Relaxed surfaces of NiFe2Si (Fm-3m)

Miller indices refer to the conventional cell with roughly a = 5.5 Å. A slab's termination, or an adsorbate's site, needn't be the most stable one. Unless it was free, the lattice is the bulk crystal's, which may come from another functional.

A (110) slab (24 Fe, 12 Ni and 12 Si atoms, net moment 65.8 μB), relaxed in r2SCAN with the first 16 atoms held:
48
Lattice="5.6148 0 0 0 7.9405 0 0 0 24.0657" pbc="T T F"
Ni 0 0 11.04
Si 2.807 0 11.04
Fe 1.404 1.985 11.04
Fe 4.211 1.985 11.04
Ni 0 3.97 11.04
Si 2.807 3.97 11.04
Fe 1.404 5.955 11.04
Fe 4.211 5.955 11.04
Fe 1.404 0 13.025
Fe 4.211 0 13.025
Si 0 1.985 13.025
Ni 2.807 1.985 13.025
Fe 1.404 3.97 13.025
Fe 4.211 3.97 13.025
Si 0 5.955 13.025
Ni 2.807 5.955 13.025
Si 3.068 0.083 6.923
Fe 4.176 2.286 6.944
Si 2.546 4.053 6.923
Fe 1.439 6.256 6.944
Ni 5.361 0.103 7.085
Fe 1.416 1.828 7.105
Ni 0.254 4.074 7.085
Fe 4.198 5.798 7.105
Ni 3.028 1.386 9.04
Si 5.447 1.46 9.025
Fe 4.204 3.594 8.964
Si 0.168 5.431 9.025
Ni 2.587 5.357 9.04
Fe 1.411 7.565 8.964
Fe 1.417 3.242 9.053
Fe 4.198 7.212 9.053
Fe 1.394 1.265 15.011
Ni 0.217 3.376 15.029
Si 2.641 3.449 15.037
Fe 4.221 5.235 15.011
Ni 5.398 7.346 15.029
Si 2.974 7.419 15.037
Fe 4.22 1.61 15.102
Fe 1.395 5.58 15.102
Ni 2.553 2.093 16.979
Fe 4.224 3.819 16.963
Ni 3.062 6.064 16.979
Fe 1.391 7.789 16.963
Fe 4.244 0.302 17.122
Si 0.259 2.07 17.142
Fe 1.371 4.272 17.122
Si 5.356 6.041 17.142

A (211) slab (18 Fe, 9 Ni and 9 Si atoms, net moment 50.9 μB), relaxed in r2SCAN with the first 12 atoms held:
36
Lattice="3.9703 0 0 0 9.7251 0 0 0 23.309" pbc="T T F"
Si 1.985 1.621 10.508
Fe 1.985 4.052 10.508
Ni 1.985 6.483 10.508
Fe 1.985 8.915 10.508
Fe 0 0.81 11.654
Ni 0 3.242 11.654
Fe 0 5.673 11.654
Si 0 8.104 11.654
Ni 1.985 0 12.801
Fe 1.985 2.431 12.801
Si 1.985 4.863 12.801
Fe 1.985 7.294 12.801
Fe 0 8.632 7.029
Si 0 1.297 7.141
Fe 0 3.714 7.065
Ni 0 6.146 7.327
Si 1.985 7.244 7.457
Fe 1.985 4.783 8.125
Fe 1.985 9.55 8.067
Ni 1.985 2.222 8.189
Ni 0 0.593 9.314
Fe 0 3.006 9.318
Fe 0 7.849 9.281
Si 0 5.352 9.403
Si 0 1.131 13.906
Fe 0 3.478 13.991
Ni 0 5.89 13.995
Fe 0 8.359 14.028
Ni 1.985 4.261 15.12
Fe 1.985 1.701 15.184
Fe 1.985 6.659 15.242
Si 1.985 8.965 15.851
Ni 0 0.338 15.982
Fe 0 2.769 16.244
Si 0 5.186 16.168
Fe 0 7.576 16.28

A (100) slab (16 Fe, 8 Ni and 8 Si atoms, net moment 44.7 μB), relaxed in r2SCAN with the first 12 atoms held:
32
Lattice="3.9703 0 0 0 7.9405 0 0 0 25.3696" pbc="T T F"
Si 0 0 11.281
Ni 1.985 1.985 11.281
Si 0 3.97 11.281
Ni 1.985 5.955 11.281
Fe 1.985 0 12.685
Fe 0 1.985 12.685
Fe 1.985 3.97 12.685
Fe 0 5.955 12.685
Ni 0 0 14.089
Si 1.985 1.985 14.089
Ni 0 3.97 14.089
Si 1.985 5.955 14.089
Fe 1.985 0.123 7.072
Ni 0 1.456 7.566
Fe 0 6.873 7.765
Si 1.985 2.515 8.005
Ni 0 4.064 8.211
Si 1.985 5.648 8.286
Fe 1.985 0.058 9.479
Fe 0 2.011 9.768
Fe 1.985 3.893 9.869
Fe 0 5.931 9.868
Fe 1.985 3.995 15.502
Fe 0 6.033 15.5
Fe 1.985 7.915 15.601
Fe 0 1.927 15.891
Si 0 4.278 17.084
Ni 1.985 5.862 17.159
Si 0 7.411 17.365
Fe 1.985 3.052 17.605
Ni 1.985 0.529 17.804
Fe 0 1.862 18.297

A (111) slab (16 Fe, 8 Ni and 8 Si atoms, net moment 45.3 μB), relaxed in r2SCAN with the first 10 atoms held:
32
Lattice="3.9703 0 0 0 6.8767 0 0 0 27.1069" pbc="T T F"
Si 0 0 11.933
Si 1.985 3.438 11.933
Fe 0 2.292 12.743
Fe 1.985 5.731 12.743
Ni 1.985 1.146 13.553
Ni 0 4.584 13.553
Fe 0 0 14.364
Fe 1.985 3.438 14.364
Si 0 2.292 15.174
Si 1.985 5.731 15.174
Ni 0 6.063 7.408
Fe 1.985 4.65 7.477
Fe 0 1.776 7.857
Si 1.985 0.281 8.054
Si 0 4.153 8.721
Fe 1.985 2.566 9.047
Fe 0 0.136 9.605
Ni 1.985 5.262 9.795
Ni 0 2.52 10.455
Fe 1.985 0.829 10.901
Fe 0 4.749 11.125
Fe 1.985 0.982 15.982
Fe 0 4.902 16.206
Ni 1.985 3.21 16.652
Ni 0 0.469 17.312
Fe 1.985 5.594 17.502
Fe 0 3.165 18.06
Si 1.985 1.578 18.386
Si 0 5.45 19.053
Fe 1.985 3.955 19.25
Fe 0 1.08 19.63
Ni 1.985 6.544 19.699
